Relaxed point defects in LiGeSbTe3 (P1)

Each is one defect in a periodic cell, named by the atoms that it adds and removes. Nearby atoms may have rearranged, and its site needn't be the most stable one. Unless it was free, the lattice is the bulk crystal's, which may come from another functional.

Sb in place of one Ge atom (Ge15Li16Sb17Te48, charge +1), relaxed in r2SCAN+rVV10:
96
Lattice="14.8475 0.2119 -0.1647 -7.3879 6.9617 -10.9529 5.161 9.7214 10.7305" pbc="T T T"
Ge 3.835 6.126 -9.331
Ge -3.589 5.994 -9.24
Te 6.207 7.388 -8.353
Te -1.216 7.245 -8.253
Sb 7.578 5.012 -7.462
Sb 8.84 9.186 -7.523
Sb 1.472 9.05 -7.438
Sb 0.167 4.845 -7.346
Te 9.953 6.274 -6.41
Te 3.824 10.354 -6.399
Te 2.523 6.166 -6.316
Te -3.618 10.248 -6.282
Li 5.168 7.927 -5.601
Li -3.562 3.628 -5.456
Li 3.87 3.716 -5.528
Li -2.273 7.812 -5.509
Te 7.565 9.212 -4.678
Te 6.263 5.022 -4.611
Te 0.133 9.104 -4.6
Te -1.163 4.915 -4.522
Ge 10.114 11.05 -3.954
Ge 7.547 2.659 -3.877
Ge 8.836 6.844 -3.922
Ge 2.705 10.933 -3.918
Ge 0.095 2.544 -3.765
Ge 1.389 6.733 -3.832
Te 11.201 8.103 -2.951
Te 9.905 3.909 -2.887
Te 3.769 7.99 -2.861
Te -2.351 12.089 -2.85
Te 5.076 12.191 -2.942
Te 2.469 3.79 -2.801
Sb 12.561 5.72 -2.054
Sb 0.319 13.899 -2.053
Sb 7.723 14.012 -2.114
Sb 11.258 1.521 -1.987
Sb 5.133 5.609 -1.984
Sb -0.992 9.699 -1.974
Sb 6.433 9.808 -2.05
Sb 3.789 1.377 -1.945
Te 10.109 15.28 -1.082
Te 8.817 11.075 -1.013
Te 2.693 15.173 -1.001
Te 6.256 2.636 -0.935
Te 13.636 2.789 -0.936
Te 7.512 6.872 -0.931
Te 1.386 10.99 -0.932
Te 0.092 6.779 -0.844
Li 11.446 12.847 -0.28
Li 10.149 8.643 -0.213
Li 4.026 12.735 -0.202
Li 1.383 4.321 -0.063
Li 8.866 4.449 -0.146
Li 2.709 8.592 -0.14
Li 0.078 0.122 0.007
Li 7.564 0.214 -0.035
Te 12.557 9.927 0.717
Te 6.437 14.015 0.733
Te 11.265 5.738 0.793
Te 5.141 9.809 0.797
Te -0.989 13.923 0.804
Te 2.5 1.404 0.94
Te 9.955 1.533 0.869
Te 3.777 5.659 0.864
Ge 13.819 7.555 1.473
Ge 7.709 11.644 1.478
Ge 12.521 3.361 1.556
Ge 6.422 7.447 1.561
Ge 0.274 11.551 1.554
Sb 5.106 3.208 1.65
Te 14.886 4.624 2.536
Te 8.779 8.712 2.529
Te 2.646 12.802 2.533
Te 10.071 12.911 2.452
Te 7.525 4.536 2.644
Te 1.35 8.601 2.615
Sb 11.436 10.533 3.332
Sb 10.175 6.352 3.434
Sb 3.997 10.41 3.421
Sb 2.683 6.222 3.535
Te 13.818 11.798 4.383
Te 12.529 7.605 4.488
Te 6.376 11.698 4.472
Te 5.077 7.486 4.557
Li 15.147 9.372 5.199
Li 13.848 5.157 5.282
Li 7.717 9.243 5.266
Li 6.409 5.063 5.391
Te 16.25 6.453 6.21
Te 10.12 10.52 6.187
Te 8.831 6.339 6.271
Te 2.703 10.435 6.283
Ge 3.956 8.065 7.032
Ge 11.393 8.167 6.969
Te 13.759 9.429 7.938
Te 6.341 9.329 8.009

Ge in place of one Sb atom (Ge17Li16Sb15Te48, charge -1), relaxed in r2SCAN+rVV10:
96
Lattice="14.8475 0.2119 -0.1647 -7.3879 6.9617 -10.9529 5.161 9.7214 10.7305" pbc="T T T"
Ge 3.884 6.147 -9.305
Ge -3.606 6.055 -9.234
Te 6.222 7.409 -8.357
Te -1.214 7.287 -8.271
Sb 7.581 5.035 -7.468
Sb 1.442 9.098 -7.466
Ge 8.905 9.264 -7.534
Sb 0.14 4.893 -7.389
Te 9.943 6.302 -6.434
Te -3.647 10.26 -6.374
Te 3.826 10.368 -6.414
Te 2.524 6.163 -6.332
Li 5.169 7.938 -5.623
Li -3.588 3.669 -5.471
Li 3.852 3.728 -5.53
Li -2.284 7.87 -5.543
Te 7.595 9.221 -4.764
Te 6.265 5.016 -4.616
Te 0.141 9.11 -4.603
Te -1.161 4.916 -4.535
Ge 10.137 11.039 -4.054
Ge 8.832 6.861 -3.96
Ge 7.529 2.639 -3.855
Ge 2.713 10.937 -3.931
Ge 0.105 2.545 -3.776
Ge 1.406 6.738 -3.848
Te 11.2 8.115 -2.964
Te 5.09 12.192 -2.964
Te 9.899 3.908 -2.876
Te 3.78 7.994 -2.875
Te -2.347 12.093 -2.857
Te 2.473 3.805 -2.782
Sb 12.559 5.722 -2.067
Sb 6.468 9.797 -2.134
Sb 0.307 13.901 -2.052
Sb 7.747 14.009 -2.123
Sb 11.261 1.527 -1.983
Sb 5.14 5.603 -1.985
Sb -0.992 9.708 -1.97
Sb 3.808 1.41 -1.845
Te 10.125 15.282 -1.077
Te 8.82 11.081 -1.02
Te 2.685 15.184 -0.996
Te 13.649 2.801 -0.939
Te 7.521 6.88 -0.934
Te 1.398 10.976 -0.923
Te 6.217 2.687 -0.85
Te 0.092 6.775 -0.843
Li 11.451 12.836 -0.282
Li 10.161 8.652 -0.21
Li 4.025 12.741 -0.218
Li 7.56 0.255 -0.052
Li 8.861 4.446 -0.128
Li 2.723 8.541 -0.128
Li 1.417 4.341 -0.017
Li 0.153 0.175 0.051
Te 12.562 9.924 0.723
Te 6.414 14.013 0.706
Te 11.27 5.736 0.787
Te 5.139 9.819 0.768
Te -0.99 13.922 0.804
Te 9.958 1.535 0.871
Te 3.836 5.634 0.866
Te 2.519 1.464 1.04
Ge 6.4 7.454 1.545
Ge 13.83 7.531 1.492
Ge 7.698 11.652 1.463
Ge 5.083 3.256 1.631
Ge 12.587 3.386 1.568
Ge 0.27 11.541 1.559
Te 14.945 4.588 2.535
Te 8.77 8.721 2.527
Te 2.648 12.801 2.527
Te 10.061 12.919 2.452
Te 7.472 4.517 2.603
Te 1.349 8.606 2.612
Sb 10.126 6.327 3.409
Sb 4.006 10.409 3.402
Sb 11.42 10.528 3.351
Sb 2.71 6.202 3.507
Te 13.808 11.798 4.391
Te 12.503 7.604 4.469
Te 6.385 11.697 4.469
Te 5.091 7.496 4.553
Li 13.864 5.168 5.224
Li 15.141 9.366 5.184
Li 6.376 5.034 5.335
Li 7.718 9.265 5.276
Te 16.252 6.465 6.185
Te 10.119 10.547 6.221
Te 8.815 6.34 6.263
Te 2.701 10.443 6.279
Ge 3.965 8.069 7.032
Ge 11.385 8.175 6.961
Te 13.763 9.431 7.93
Te 6.338 9.329 8.021

One Li vacancy (Ge16Li15Sb16Te48, charge -1), relaxed in r2SCAN+rVV10:
95
Lattice="14.8475 0.2119 -0.1647 -7.3879 6.9617 -10.9529 5.161 9.7214 10.7305" pbc="T T T"
Ge -3.615 6.059 -9.275
Ge 3.879 6.156 -9.328
Te -1.217 7.285 -8.268
Te 6.156 7.43 -8.255
Sb 8.876 9.2 -7.578
Sb 7.55 5.052 -7.488
Sb 1.442 9.105 -7.475
Sb 0.137 4.887 -7.392
Te 9.948 6.285 -6.426
Te 3.83 10.364 -6.407
Te 2.521 6.156 -6.34
Te -3.589 10.254 -6.323
Li 5.144 7.928 -5.579
Li -3.576 3.631 -5.463
Li 3.858 3.732 -5.543
Li -2.274 7.818 -5.52
Te 7.571 9.225 -4.697
Te 6.267 5 -4.615
Te 0.142 9.1 -4.625
Te -1.168 4.91 -4.535
Ge 10.127 11.021 -4.007
Ge 7.531 2.635 -3.864
Ge 1.402 6.734 -3.858
Ge 8.857 6.862 -3.926
Ge 2.718 10.937 -3.918
Ge 0.104 2.545 -3.786
Te 11.206 8.092 -2.952
Te 9.898 3.911 -2.879
Te 3.77 7.997 -2.864
Te -2.351 12.088 -2.867
Te 5.07 12.202 -2.94
Te 2.475 3.801 -2.806
Sb 6.442 9.818 -2.075
Sb 0.281 13.946 -2.074
Sb 7.804 14.038 -2.111
Sb 11.305 1.543 -1.982
Sb 5.137 5.603 -1.988
Sb 12.582 5.636 -2.038
Sb -0.98 9.701 -1.991
Sb 3.835 1.415 -1.926
Te 10.158 15.304 -1.088
Te 13.68 2.797 -0.952
Te 8.826 11.076 -1.008
Te 2.681 15.183 -1.014
Te 6.22 2.68 -0.856
Te 7.522 6.878 -0.94
Te 1.388 10.975 -0.927
Te 0.098 6.766 -0.85
Li 11.464 12.859 -0.3
Li 10.162 8.634 -0.223
Li 4.01 12.744 -0.214
Li 7.555 0.249 -0.056
Li 1.422 4.331 -0.055
Li 8.843 4.445 -0.132
Li 2.71 8.547 -0.119
Te 12.566 9.934 0.7
Te 6.42 14.018 0.706
Te 11.247 5.74 0.787
Te 5.136 9.818 0.786
Te -0.984 13.935 0.797
Te 2.54 1.471 0.918
Te 9.971 1.541 0.854
Te 3.82 5.614 0.861
Ge 12.544 3.364 1.516
Ge 13.821 7.557 1.466
Ge 7.693 11.656 1.472
Ge 5.009 3.199 1.599
Ge 6.402 7.449 1.552
Ge 0.246 11.578 1.551
Te 10.068 12.913 2.442
Te 14.889 4.633 2.524
Te 8.766 8.705 2.531
Te 2.637 12.814 2.525
Te 7.463 4.509 2.604
Te 1.342 8.607 2.62
Sb 11.441 10.529 3.332
Sb 10.1 6.294 3.42
Sb 3.993 10.432 3.404
Sb 2.71 6.22 3.5
Te 13.824 11.796 4.384
Te 5.087 7.492 4.534
Te 12.505 7.593 4.457
Te 6.385 11.703 4.452
Li 15.141 9.359 5.2
Li 6.419 5.058 5.336
Li 13.845 5.171 5.274
Li 7.734 9.267 5.261
Te 16.258 6.444 6.191
Te 10.153 10.55 6.185
Te 8.833 6.33 6.273
Te 2.718 10.437 6.271
Ge 11.416 8.173 6.948
Ge 4.012 8.09 7.037
Te 6.398 9.339 7.88
Te 13.777 9.434 7.94
